Relaxed point defects in Y3AlO6 (Cmc21)

Each is one defect in a periodic cell, named by the atoms that it adds and removes. Nearby atoms may have rearranged, and its site needn't be the most stable one. Unless it was free, the lattice is the bulk crystal's, which may come from another functional.

One interstitial Se atom (Al8O48SeY24, charge -2), loosely relaxed in r2SCAN:
81
Lattice="-8.8177 0 5.3545 -8.8177 0 -5.3545 0 -11.0506 0" pbc="T T T"
Y -8.761 -9.886 -5.246
Al -8.802 -3.353 -4.936
O -8.894 -5.007 -4.301
O -10.162 -2.613 -4.084
O -9.067 -7.874 -3.952
O -7.464 -2.694 -4.019
O -10.205 -10.924 -3.872
O -7.385 -0.039 -3.729
Y -8.847 -1.219 -2.622
Y -13.211 -6.74 -2.456
Y -10.489 -4.327 -2.545
Y -11.53 -9.948 -2.449
Y -7.134 -4.425 -2.395
Al -8.845 -7.732 -2.211
Al -13.21 -2.185 -2.213
Al -4.42 -2.249 -2.209
Y -6.12 -10.133 -2.146
O -8.726 -6.071 -1.594
O -13.235 -0.555 -1.557
O -13.19 -8.918 -1.462
O -4.438 -0.608 -1.522
O -14.589 -2.888 -1.37
O -11.835 -2.875 -1.367
O -7.576 -8.57 -1.253
O -10.243 -8.432 -1.334
O -5.826 -5.798 -1.252
O -3.043 -5.761 -1.256
O -14.763 -5.577 -1.317
O -11.66 -5.526 -1.33
O -8.845 -3.207 -1.314
O -5.763 -2.981 -1.315
O -3.057 -2.944 -1.319
O -4.451 -8.798 -1.247
O -10.243 -0.186 -1.172
O -7.485 -0.346 -1.055
O -12.981 -6.963 0.037
Y -13.211 -4.496 -0.029
Y -4.428 -4.501 -0.004
Y -8.87 -9.939 0.084
Y -16.158 -6.398 0.058
Y -7.156 -6.756 0.242
Y -1.837 -6.809 0.242
Y -10.696 -6.733 0.219
Al -13.008 -8.77 0.341
Y -14.901 -1.212 0.275
Y -11.553 -1.174 0.271
Y -2.72 -1.194 0.251
Al -8.872 -3.386 0.435
Y -6.098 -1.245 0.355
Al -4.472 -8.951 0.498
O -13.024 -10.542 1.046
O -4.418 -10.631 1.097
O -8.768 -5.013 1.118
Se -15.103 -8.414 1.295
O -8.89 -7.882 1.335
O -7.504 -2.624 1.29
O -5.829 -8.224 1.351
O -3.142 -8.205 1.365
O -5.827 -5.427 1.434
O -14.726 -5.265 1.417
O -10.169 -2.634 1.36
O -13.236 -2.384 1.396
O -4.407 -2.442 1.392
O -10.211 -10.942 1.539
O -7.403 -10.915 1.538
O -3.033 -5.415 1.452
O -11.76 -5.214 1.497
O -11.705 -8.286 1.572
Y -13.217 -6.657 2.526
Y -8.825 -1.152 2.737
Y -7.104 -4.293 2.772
Y -11.57 -9.95 2.967
Y -6.153 -9.868 2.991
Y -10.494 -4.382 2.97
Al -8.938 -7.71 3.081
O -8.961 -6.045 3.744
O -7.536 -8.368 3.901
O -8.773 -3.171 4.03
O -10.185 -8.505 4.06
O -10.214 -0.222 4.205
O -7.415 -0.166 4.241

One interstitial Se atom (Al8O48SeY24), loosely relaxed in r2SCAN:
81
Lattice="-8.8177 0 5.3545 -8.8177 0 -5.3545 0 -11.0506 0" pbc="T T T"
Y -8.809 -9.921 -5.335
Al -8.947 -3.465 -4.851
O -8.927 -5.115 -4.238
O -8.814 -7.922 -3.965
O -10.253 -2.65 -4.013
O -7.406 -10.977 -3.896
O -10.238 -10.866 -3.879
O -7.63 -2.786 -3.875
Y -4.406 -6.644 -2.658
Y -8.847 -1.154 -2.656
Y -6.13 -9.877 -2.437
Y -11.495 -9.825 -2.437
Y -10.52 -4.393 -2.437
Y -7.14 -4.404 -2.353
Al -13.225 -2.217 -2.379
Al -4.407 -2.202 -2.267
Al -8.805 -7.679 -2.221
O -13.227 -0.447 -2.234
O -8.81 -6.022 -1.565
O -4.408 -0.576 -1.577
O -4.408 -8.629 -1.356
O -13.224 -8.415 -1.36
O -14.547 -2.905 -1.434
O -11.903 -2.905 -1.433
O -5.77 -2.936 -1.377
O -3.044 -2.936 -1.378
O -10.15 -8.414 -1.333
O -7.471 -8.422 -1.334
O -14.653 -5.675 -1.187
O -11.797 -5.674 -1.187
O -5.826 -5.736 -1.187
O -2.99 -5.737 -1.186
O -8.904 -3.153 -1.207
O -10.202 -0.207 -1.22
O -7.421 -0.179 -1.203
Se -13.228 -10.967 -0.291
Y -8.823 -9.922 0.022
Y -13.227 -4.398 0.028
Y -4.406 -4.392 -0.001
Y -15.291 -1.538 0.197
Y -11.161 -1.539 0.197
Y -6.062 -1.143 0.211
Y -2.753 -1.143 0.211
Y -15.971 -6.664 0.25
Y -10.48 -6.662 0.252
Y -7.101 -6.742 0.27
Y -1.714 -6.742 0.267
Al -4.407 -8.881 0.382
Al -13.225 -8.684 0.416
Al -8.686 -3.464 0.504
O -4.407 -10.559 0.839
O -8.706 -5.114 1.117
O -4.408 -2.449 1.248
O -5.745 -8.167 1.313
O -3.069 -8.166 1.313
O -14.607 -8.034 1.303
O -11.844 -8.034 1.303
O -7.38 -2.649 1.344
O -13.224 -2.437 1.344
O -8.819 -7.921 1.389
O -10.229 -10.977 1.459
O -7.393 -10.866 1.474
O -13.225 -10.198 1.532
O -5.822 -5.358 1.469
O -2.992 -5.359 1.47
O -14.677 -5.296 1.489
O -11.775 -5.294 1.487
O -10.002 -2.785 1.482
Y -4.409 -6.633 2.672
Y -8.785 -1.149 2.7
Y -11.502 -9.876 2.92
Y -6.139 -9.823 2.917
Y -7.112 -4.395 2.917
Y -10.494 -4.407 3.001
Al -8.828 -7.678 3.134
O -8.822 -6.021 3.789
O -10.161 -8.421 4.021
O -7.482 -8.414 4.02
O -8.727 -3.152 4.147
O -7.429 -0.206 4.135
O -10.213 -0.179 4.153

One interstitial Se atom (Al8O48SeY24, charge +2), loosely relaxed in r2SCAN:
81
Lattice="-8.8177 0 5.3545 -8.8177 0 -5.3545 0 -11.0506 0" pbc="T T T"
Y -8.875 -9.947 -5.316
Al -8.702 -3.43 -4.987
O -8.769 -5.048 -4.216
O -10.052 -2.676 -4.145
O -8.842 -7.947 -3.972
O -10.402 -10.918 -3.846
O -7.52 -0.023 -3.83
Y -13.246 -6.615 -2.654
Se -6.956 -1.443 -2.727
Y -4.383 -6.68 -2.646
Y -6.081 -9.76 -2.454
Y -10.465 -4.454 -2.471
Y -11.619 -9.755 -2.44
Y -7.147 -4.501 -2.428
Y -9.566 -1.345 -2.427
Al -13.041 -2.084 -2.328
Al -4.356 -2.141 -2.28
Al -8.843 -7.688 -2.23
O -8.798 -6.037 -1.572
O -11.477 -2.542 -1.638
O -13.242 -0.453 -1.628
O -4.275 -0.513 -1.54
O -10.233 -8.326 -1.353
O -14.303 -2.927 -1.439
O -5.775 -2.874 -1.411
O -3.061 -2.947 -1.388
O -4.463 -8.69 -1.315
O -13.29 -8.634 -1.305
O -7.515 -8.467 -1.341
O -8.82 -3.277 -1.276
O -7.326 -0.248 -1.258
O -14.685 -5.69 -1.183
O -5.829 -5.713 -1.184
O -2.997 -5.719 -1.197
O -11.84 -5.571 -1.187
O -10.351 -10.99 -1.074
Y -4.383 -4.404 0
Y -14.754 -1.154 0.006
Y -8.873 -9.811 0.076
Y -13.308 -4.404 0.102
Y -2.687 -1.221 0.135
Y -15.973 -6.737 0.224
Y -10.554 -6.667 0.247
Y -1.715 -6.723 0.24
Y -7.149 -6.654 0.286
Al -13.243 -8.906 0.433
Al -4.481 -8.87 0.443
Y -11.512 -1.128 0.35
Y -6.028 -1.132 0.367
Al -8.78 -3.397 0.473
O -15.946 -2.851 0.984
O -13.263 -10.566 1.087
O -4.533 -10.506 1.12
O -8.785 -5.034 1.16
O -14.626 -8.219 1.315
O -11.908 -8.158 1.322
O -5.81 -8.1 1.332
O -3.121 -8.133 1.307
O -10.122 -2.608 1.317
O -7.419 -2.614 1.321
O -13.115 -2.39 1.323
O -4.335 -2.351 1.294
O -7.434 -10.856 1.428
O -8.872 -7.872 1.387
O -10.23 -10.857 1.533
O -14.633 -5.458 1.497
O -11.816 -5.356 1.494
O -2.991 -5.359 1.465
O -5.804 -5.324 1.473
Y -8.805 -1.141 2.677
Y -6.166 -9.799 2.895
Y -10.484 -4.387 2.926
Y -7.048 -4.303 2.918
Y -11.531 -9.873 2.962
Al -8.876 -7.672 3.144
O -8.877 -6.042 3.84
O -10.207 -8.443 4.038
O -7.536 -8.433 4.018
O -8.763 -3.174 3.984
O -10.181 -0.171 4.159
O -7.393 -0.145 4.154

One interstitial Se atom (Al8O48SeY24, charge +4), loosely relaxed in r2SCAN:
81
Lattice="-8.8177 0 5.3545 -8.8177 0 -5.3545 0 -11.0506 0" pbc="T T T"
Al -8.949 -3.317 -4.983
O -8.851 -4.974 -4.289
O -7.398 -2.683 -4.242
O -8.774 -7.903 -4.022
O -10.183 -2.56 -4.035
O -10.262 -10.843 -3.864
O -7.42 -10.825 -3.836
Y -13.16 -6.637 -2.664
Y -8.881 -1.078 -2.634
Y -4.217 -6.809 -2.548
Y -10.473 -4.356 -2.524
Y -6.091 -9.902 -2.352
Y -11.514 -9.81 -2.426
Al -8.78 -7.68 -2.266
Y -7.163 -4.338 -2.342
Al -13.155 -2.108 -2.231
Al -4.433 -2.114 -2.181
O -8.732 -6.016 -1.655
O -13.306 -0.518 -1.486
O -4.448 -0.482 -1.483
O -10.135 -8.391 -1.384
O -7.449 -8.447 -1.38
O -5.773 -5.724 -1.376
O -8.814 -3.133 -1.397
O -11.765 -2.788 -1.442
O -4.363 -8.699 -1.259
O -13.236 -8.618 -1.274
O -5.793 -2.901 -1.337
O -3.093 -2.898 -1.314
O -11.715 -5.623 -1.165
O -14.702 -5.527 -1.19
O -7.426 -0.177 -1.186
O -10.24 -0.107 -1.192
O -2.971 -5.699 -1.124
O -14.424 -2.957 -1.045
Se -15.382 -4.167 -0.172
Y -0.056 -9.954 0.009
Y -8.799 -9.914 0.037
Y -4.408 -4.377 -0.001
Y -7.028 -6.815 0.134
Y -15.949 -6.996 0.182
Y -10.433 -6.78 0.216
Y -12.446 -4.086 0.246
Y -11.556 -1.015 0.25
Y -1.684 -6.718 0.274
Al -8.973 -3.381 0.331
Y -6.172 -1.199 0.253
Y -2.778 -1.117 0.28
Y -14.854 -0.946 0.327
Al -4.363 -8.919 0.492
Al -13.169 -8.844 0.47
O -8.799 -5.057 0.942
O -10.505 -2.908 1.086
O -4.371 -10.55 1.198
O -13.249 -10.48 1.155
O -14.54 -4.808 1.199
O -11.775 -8.218 1.343
O -5.718 -8.163 1.339
O -8.743 -7.903 1.324
O -7.685 -2.62 1.289
O -3.035 -8.12 1.364
O -14.479 -8.013 1.368
O -5.819 -5.414 1.421
O -4.528 -2.399 1.424
O -13.209 -2.224 1.421
O -10.208 -10.938 1.506
O -7.387 -10.884 1.495
O -3.004 -5.355 1.48
O -11.689 -5.518 1.595
Y -7.373 -4.496 2.515
Y -8.788 -1.105 2.745
Y -6.079 -9.881 2.899
Y -11.517 -9.924 2.953
Y -10.55 -4.361 3.036
Al -8.846 -7.693 3.066
O -8.809 -6.016 3.665
O -10.17 -8.421 3.992
O -7.479 -8.42 3.973
O -8.85 -3.136 3.965
O -10.258 -0.204 4.182
O -7.398 -0.168 4.172

One interstitial Se atom (Al8O48SeY24, charge -1, atomic moments summing to 0.8 μB), loosely relaxed in r2SCAN:
81
Lattice="-8.8177 0 5.3545 -8.8177 0 -5.3545 0 -11.0506 0" pbc="T T T"
Y -8.833 -9.906 -5.301
Al -8.854 -3.377 -4.96
O -8.882 -5.049 -4.315
O -7.451 -2.723 -4.15
O -8.839 -7.883 -3.999
O -10.139 -2.596 -4.022
O -10.241 -10.863 -3.859
O -7.429 -10.917 -3.813
Y -7.216 -4.674 -2.648
Y -8.795 -1.171 -2.612
Y -11.554 -9.853 -2.451
Y -6.133 -9.84 -2.419
Y -10.588 -4.287 -2.443
O -4.742 -3.978 -2.409
Al -4.176 -2.22 -2.369
Al -8.867 -7.675 -2.251
Al -13.233 -2.1 -2.228
O -8.911 -6.016 -1.613
O -4.202 -0.517 -1.647
O -13.212 -0.43 -1.61
O -10.233 -8.39 -1.379
O -7.537 -8.396 -1.355
O -11.909 -2.858 -1.367
O -14.588 -2.835 -1.367
Se -6.316 -2.632 -1.359
O -4.449 -8.681 -1.306
O -13.251 -8.61 -1.3
O -14.691 -5.643 -1.286
O -9.045 -3.135 -1.279
O -2.857 -2.801 -1.268
O -5.943 -5.9 -1.245
O -2.97 -5.745 -1.233
O -11.886 -5.636 -1.227
O -10.198 -0.109 -1.229
O -7.377 -0.034 -1.061
Y -4.415 -4.407 -0.115
Y -8.858 -9.832 0.025
Y -15.976 -6.771 0.088
Y -13.279 -4.333 0.06
Y -10.582 -6.676 0.183
Y -2.712 -1.154 0.234
Y -11.492 -1.125 0.197
Y -1.712 -6.678 0.25
Y -7.188 -6.643 0.287
Y -14.932 -1.173 0.292
Al -13.257 -8.877 0.448
Al -4.451 -8.812 0.446
Al -8.832 -3.294 0.458
Y -6.091 -0.89 0.543
O -13.228 -10.514 1.097
O -4.442 -10.449 1.139
O -8.773 -4.948 1.117
O -13.129 -2.199 1.198
O -14.674 -8.231 1.273
O -11.928 -8.105 1.317
O -5.798 -8.086 1.345
O -3.091 -8.102 1.327
O -8.919 -7.836 1.343
O -14.701 -5.567 1.305
O -11.781 -5.335 1.413
O -5.833 -5.27 1.405
O -3.024 -5.306 1.424
O -10.198 -2.589 1.362
O -7.537 -2.473 1.398
O -4.417 -2.28 1.378
O -10.256 -10.845 1.479
O -7.49 -10.693 1.602
Y -4.439 -6.582 2.647
Y -13.236 -6.603 2.661
Y -8.866 -1.093 2.735
Y -11.572 -9.885 2.928
Y -10.516 -4.358 2.908
Y -7.118 -4.266 2.879
Y -6.12 -9.783 3.024
Al -8.926 -7.669 3.09
O -8.864 -6.026 3.753
O -7.556 -8.416 3.943
O -10.224 -8.411 4.022
O -8.823 -3.166 4.006
O -10.207 -0.107 4.185
O -7.387 -0.136 4.206

One interstitial Se atom (Al8O48SeY24, charge +1, atomic moments summing to 0.8 μB), loosely relaxed in r2SCAN:
81
Lattice="-8.8177 0 5.3545 -8.8177 0 -5.3545 0 -11.0506 0" pbc="T T T"
Y -8.796 -9.912 -5.34
Al -8.968 -3.479 -4.843
O -8.945 -5.127 -4.231
O -8.824 -7.926 -3.959
O -10.283 -2.671 -4.017
O -7.38 -10.984 -3.914
O -10.214 -10.89 -3.902
O -7.659 -2.791 -3.864
Y -13.225 -6.676 -2.674
Y -8.829 -1.156 -2.665
Y -4.407 -6.595 -2.625
Y -11.458 -9.847 -2.481
Y -6.141 -9.862 -2.436
Y -10.526 -4.421 -2.434
Al -13.225 -2.234 -2.391
Y -7.147 -4.388 -2.339
Al -4.408 -2.151 -2.306
Al -8.819 -7.674 -2.214
O -13.226 -0.463 -2.166
O -8.82 -6.017 -1.555
O -4.408 -0.513 -1.642
O -4.407 -8.624 -1.355
O -14.541 -2.933 -1.444
O -11.91 -2.932 -1.445
O -5.763 -2.898 -1.415
O -3.052 -2.898 -1.415
O -13.225 -8.624 -1.284
O -10.168 -8.412 -1.331
O -7.48 -8.418 -1.33
O -14.637 -5.723 -1.175
O -11.813 -5.722 -1.175
O -5.83 -5.703 -1.169
O -2.985 -5.702 -1.169
O -8.928 -3.139 -1.189
O -10.203 -0.202 -1.241
O -7.426 -0.163 -1.217
Se -13.225 -11.033 -0.24
Y -8.836 -9.913 0.015
Y -13.225 -4.405 0.011
Y -4.408 -4.375 0.012
Y -15.364 -1.584 0.156
Y -11.086 -1.584 0.156
Y -6.075 -1.148 0.19
Y -2.74 -1.148 0.191
Y -7.087 -6.753 0.271
Y -1.728 -6.752 0.271
Y -15.997 -6.638 0.275
Y -10.454 -6.638 0.275
Al -4.407 -8.9 0.38
Al -13.225 -8.582 0.49
Al -8.665 -3.479 0.512
O -4.407 -10.576 0.864
O -8.688 -5.127 1.124
O -4.408 -2.429 1.236
O -5.738 -8.184 1.325
O -3.077 -8.184 1.325
O -14.616 -7.978 1.349
O -11.835 -7.978 1.349
O -7.35 -2.671 1.338
O -13.225 -2.333 1.275
O -10.252 -10.984 1.441
O -13.225 -10.144 1.439
O -8.809 -7.926 1.395
O -7.418 -10.89 1.453
O -5.797 -5.385 1.492
O -3.019 -5.385 1.492
O -14.679 -5.249 1.492
O -11.772 -5.248 1.492
O -9.974 -2.79 1.491
Y -8.804 -1.155 2.69
Y -11.491 -9.862 2.919
Y -6.175 -9.846 2.874
Y -7.107 -4.421 2.921
Y -10.486 -4.388 3.016
Al -8.814 -7.674 3.14
O -8.813 -6.017 3.8
O -10.152 -8.418 4.024
O -7.464 -8.411 4.023
O -10.206 -0.163 4.138
O -7.429 -0.202 4.113
O -8.705 -3.139 4.165

One interstitial Se atom (Al8O48SeY24, charge +3, atomic moments summing to 0.8 μB), loosely relaxed in r2SCAN:
81
Lattice="-8.8177 0 5.3545 -8.8177 0 -5.3545 0 -11.0506 0" pbc="T T T"
Al -8.764 -3.421 -4.963
O -8.767 -5.041 -4.215
O -7.248 -2.761 -4.222
O -10.113 -2.679 -4.125
O -8.825 -7.952 -3.969
O -10.358 -10.925 -3.83
O -7.48 -0.07 -3.814
Y -13.24 -6.615 -2.657
Se -6.883 -1.408 -2.742
Y -10.46 -4.468 -2.466
Y -11.617 -9.756 -2.445
Y -6.083 -9.689 -2.445
Y -7.144 -4.537 -2.413
Y -9.581 -1.367 -2.41
Al -4.331 -2.162 -2.272
Al -13.049 -2.105 -2.326
Al -8.849 -7.699 -2.227
O -13.255 -0.461 -1.656
O -8.79 -6.048 -1.568
O -11.491 -2.56 -1.617
O -4.334 -0.519 -1.558
O -14.323 -2.924 -1.413
O -5.775 -2.881 -1.426
O -3.039 -2.936 -1.377
O -4.457 -8.683 -1.321
O -13.293 -8.64 -1.319
O -7.532 -8.5 -1.325
O -10.236 -8.336 -1.349
O -8.769 -3.244 -1.3
O -7.405 -0.374 -1.315
O -14.667 -5.686 -1.185
O -5.818 -5.738 -1.185
O -2.98 -5.709 -1.199
O -11.827 -5.585 -1.188
O -10.371 -11.009 -1.072
Y -14.742 -1.131 -0.056
Y -0.071 -9.932 0.025
Y -4.375 -4.415 0.009
Y -8.925 -9.8 0.098
Y -13.273 -4.412 0.083
Y -2.703 -1.195 0.148
Y -15.962 -6.723 0.216
Y -1.707 -6.72 0.242
Y -10.542 -6.664 0.252
Y -7.141 -6.662 0.296
Al -13.239 -8.902 0.421
Al -4.46 -8.87 0.437
Y -11.523 -1.133 0.364
Y -6.028 -1.15 0.372
Al -8.767 -3.39 0.464
O -13.274 -10.567 1.059
O -4.502 -10.518 1.09
O -8.776 -5.028 1.145
O -14.618 -8.21 1.317
O -11.904 -8.161 1.318
O -5.794 -8.108 1.323
O -3.105 -8.138 1.304
O -10.119 -2.61 1.308
O -7.418 -2.612 1.332
O -13.163 -2.382 1.328
O -4.351 -2.361 1.297
O -7.433 -10.851 1.387
O -8.869 -7.875 1.39
O -10.242 -10.864 1.541
O -14.623 -5.427 1.489
O -2.981 -5.363 1.47
O -11.799 -5.344 1.493
O -5.802 -5.33 1.471
Y -13.177 -6.661 2.701
Y -8.811 -1.138 2.675
Y -6.175 -9.78 2.87
Y -10.464 -4.386 2.928
Y -7.052 -4.322 2.917
Y -11.533 -9.86 2.96
Al -8.869 -7.662 3.144
O -8.859 -6.028 3.831
O -10.199 -8.439 4.036
O -7.53 -8.424 4.016
O -8.739 -3.155 4.015
O -7.404 -0.123 4.149
O -10.199 -0.163 4.16
